Relaxed point defects in Ho3Cu3AlSi2 (P-62m)

Each is one defect in a periodic cell, named by the atoms that it adds and removes. Nearby atoms may have rearranged, and its site needn't be the most stable one. Unless it was free, the lattice is the bulk crystal's, which may come from another functional.

One Ho vacancy (Al6Cu18Ho17Si12), relaxed in r2SCAN:
53
Lattice="6.7443 0 -8.2265 -3.3721 5.8407 -8.2265 3.3721 5.8407 8.2265" pbc="T T T"
Al 3.272 5.841 -14.398
Cu 2.534 4.399 -12.372
Cu 2.534 7.283 -12.372
Cu 5.036 5.841 -12.348
Ho 4.864 3.318 -10.32
Ho 0.444 5.841 -10.325
Al 3.368 5.841 -10.333
Ho 4.864 8.364 -10.32
Cu 2.575 4.435 -8.289
Cu 4.996 5.841 -8.263
Cu 2.575 7.246 -8.289
Cu 5.909 1.433 -8.212
Si 3.397 1.965 -8.223
Si 6.744 3.879 -8.195
Si 0.016 3.996 -8.201
Cu -1.726 5.841 -8.199
Si 0.016 7.685 -8.201
Si 6.744 7.803 -8.195
Si 3.397 9.716 -8.223
Cu 5.909 10.248 -8.212
Ho 1.459 2.65 -6.179
Ho 4.77 3.462 -6.17
Al 2.768 5.841 -6.167
Ho 7.31 5.841 -6.166
Ho 4.77 8.219 -6.17
Ho 1.459 9.031 -6.179
Si 3.376 1.973 -4.13
Si 6.74 3.887 -4.132
Si 0.039 3.992 -4.138
Cu 4.999 5.841 -4.103
Si 0.039 7.69 -4.138
Si 6.74 7.794 -4.132
Si 3.376 9.709 -4.13
Cu 2.575 4.431 -4.043
Cu 2.575 7.251 -4.043
Ho 7.189 5.841 -2.059
Ho 1.47 2.542 -2.045
Ho 4.838 3.286 -2.033
Ho 0.481 5.841 -2.012
Al 3.403 5.841 -2.019
Ho 4.838 8.396 -2.033
Ho 1.47 9.139 -2.045
Cu 2.573 4.406 0.021
Cu 5.035 5.841 -0.013
Cu 2.573 7.275 0.021
Ho 1.49 2.436 2.064
Al 3.486 5.841 2.06
Ho 7.112 5.841 2.058
Ho 1.49 9.245 2.064
Cu 2.573 4.421 4.101
Cu 2.573 7.261 4.101
Cu 5.003 5.841 4.155
Al 3.371 5.841 6.189

One Cu vacancy (Al6Cu17Ho18Si12), relaxed in r2SCAN:
53
Lattice="6.7443 0 -8.2265 -3.3721 5.8407 -8.2265 3.3721 5.8407 8.2265" pbc="T T T"
Al 3.298 5.841 -14.233
Cu 2.511 4.373 -12.286
Cu 5.022 5.841 -12.292
Cu 2.511 7.309 -12.286
Ho 4.773 3.374 -10.281
Ho 0.493 5.841 -10.284
Al 3.344 5.841 -10.271
Ho 4.773 8.307 -10.281
Si 6.736 3.841 -8.237
Cu 2.543 4.432 -8.203
Al -1.924 5.841 -8.228
Cu 4.969 5.841 -8.203
Cu 2.543 7.25 -8.203
Si 6.736 7.841 -8.237
Cu 5.898 1.433 -8.08
Cu 5.898 10.249 -8.08
Ho 1.452 2.548 -6.179
Ho 7.152 5.841 -6.201
Ho 1.452 9.134 -6.179
Ho 4.811 3.316 -6.125
Ho 0.447 5.841 -6.118
Al 3.353 5.841 -6.093
Ho 4.811 8.365 -6.125
Si 3.334 1.956 -4.087
Si -0.011 3.884 -4.087
Si 6.739 3.935 -4.077
Si 6.739 7.747 -4.077
Si -0.011 7.797 -4.087
Si 3.334 9.726 -4.087
Cu 2.514 4.392 -4.044
Cu 5.041 5.841 -4.04
Cu 2.514 7.29 -4.044
Ho 1.28 2.275 -2.105
Ho 1.28 9.406 -2.105
Ho 4.807 3.338 -2.039
Ho 0.441 5.841 -2.023
Al 3.343 5.841 -2.025
Ho 7.548 5.841 -2.048
Ho 4.807 8.343 -2.039
Si 3.333 1.947 -0.007
Si 6.754 3.915 -0.006
Cu 2.496 4.346 -0.043
Cu 5.058 5.841 -0.043
Cu 2.496 7.335 -0.043
Si 6.754 7.766 -0.006
Si 3.333 9.734 -0.007
Al 3.351 5.841 1.993
Ho 1.435 2.524 2.09
Ho 7.148 5.841 2.074
Ho 1.435 9.158 2.09
Cu 2.522 4.408 3.999
Cu 5.003 5.841 4.007
Cu 2.522 7.274 3.999

One Al vacancy (Al5Cu18Ho18Si12), relaxed in r2SCAN:
53
Lattice="6.7443 0 -8.2265 -3.3721 5.8407 -8.2265 3.3721 5.8407 8.2265" pbc="T T T"
Cu 2.532 4.386 -12.208
Cu 5.052 5.841 -12.208
Cu 2.532 7.295 -12.208
Ho 4.833 3.31 -10.276
Ho 0.45 5.841 -10.276
Al 3.372 5.841 -10.263
Ho 4.833 8.372 -10.276
Cu 5.925 1.419 -8.351
Cu -1.733 5.841 -8.351
Cu 5.925 10.262 -8.351
Cu 2.543 4.405 -8.226
Cu 5.03 5.841 -8.226
Cu 2.543 7.277 -8.226
Ho 1.456 2.521 -6.171
Ho 4.795 3.376 -6.183
Ho 0.526 5.841 -6.183
Al 3.372 5.841 -6.174
Ho 7.205 5.841 -6.171
Ho 4.795 8.305 -6.183
Ho 1.456 9.16 -6.171
Si 3.398 1.931 -4.137
Si -0.027 3.908 -4.137
Si 6.746 3.864 -4.137
Cu 2.558 4.43 -4.11
Cu 5.001 5.841 -4.11
Cu 2.558 7.251 -4.11
Si -0.027 7.774 -4.137
Si 6.746 7.818 -4.137
Si 3.398 9.751 -4.137
Ho 1.468 2.542 -2.096
Ho 7.181 5.841 -2.096
Ho 1.468 9.139 -2.096
Ho 4.831 3.314 -2.022
Ho 0.455 5.841 -2.022
Al 3.372 5.841 -1.992
Ho 4.831 8.367 -2.022
Si 3.326 1.952 0.023
Si 0.027 3.857 0.023
Si 6.763 3.936 0.023
Si 6.763 7.745 0.023
Si 0.027 7.825 0.023
Si 3.326 9.729 0.023
Cu 2.528 4.379 0.055
Cu 5.06 5.841 0.055
Cu 2.528 7.302 0.055
Ho 1.276 2.21 2.068
Al 3.372 5.841 2.062
Ho 7.565 5.841 2.068
Ho 1.276 9.472 2.068
Cu 2.52 4.365 4.054
Cu 5.077 5.841 4.054
Cu 2.52 7.317 4.054
Al 3.372 5.841 6.075

One Si vacancy (Al6Cu18Ho18Si11), relaxed in r2SCAN:
53
Lattice="6.7443 0 -8.2265 -3.3721 5.8407 -8.2265 3.3721 5.8407 8.2265" pbc="T T T"
Al 3.39 5.838 -14.379
Cu 2.546 7.283 -12.368
Cu 2.566 4.406 -12.335
Cu 5.031 5.83 -12.324
Al 3.374 5.825 -10.304
Ho 0.444 5.85 -10.294
Ho 4.816 8.379 -10.322
Ho 4.847 3.279 -10.207
Cu 5.821 1.152 -8.222
Cu 2.573 4.421 -8.231
Cu -1.743 5.859 -8.231
Cu 4.832 6.064 -8.222
Cu 2.508 7.293 -8.234
Si 0.059 7.793 -8.23
Si 6.71 7.836 -8.23
Cu 5.918 10.207 -8.234
Ho 4.84 3.289 -6.258
Ho 7.173 5.845 -6.258
Ho 1.46 2.547 -6.163
Ho 0.437 5.832 -6.163
Al 3.36 5.826 -6.153
Ho 4.831 8.373 -6.143
Ho 1.464 9.152 -6.143
Si 6.744 3.894 -4.202
Si 3.36 1.976 -4.117
Cu 2.534 4.409 -4.098
Cu 5.035 5.835 -4.142
Cu 2.533 7.256 -4.108
Si -0.019 7.762 -4.117
Si 6.776 7.784 -4.117
Si 3.372 9.735 -4.101
Si 0 3.894 -4.048
Ho 4.848 3.321 -2.096
Al 3.358 5.847 -2.077
Ho 7.197 5.822 -2.096
Ho 4.844 8.372 -2.068
Ho 1.456 9.141 -2.068
Ho 1.481 2.558 -1.98
Ho 0.416 5.844 -1.98
Si 6.744 3.894 -0.004
Cu 2.836 4.465 0.005
Cu 5.062 5.863 -0.007
Cu 2.542 7.242 -0.005
Si 6.72 7.733 -0.004
Si 3.372 9.735 -0.005
Ho 1.476 2.547 1.969
Ho 7.194 5.838 2.084
Al 3.366 5.858 2.073
Ho 1.475 9.144 2.063
Cu 2.536 4.404 4.085
Cu 5.018 5.86 4.118
Cu 2.551 7.283 4.129
Al 3.385 5.85 6.149
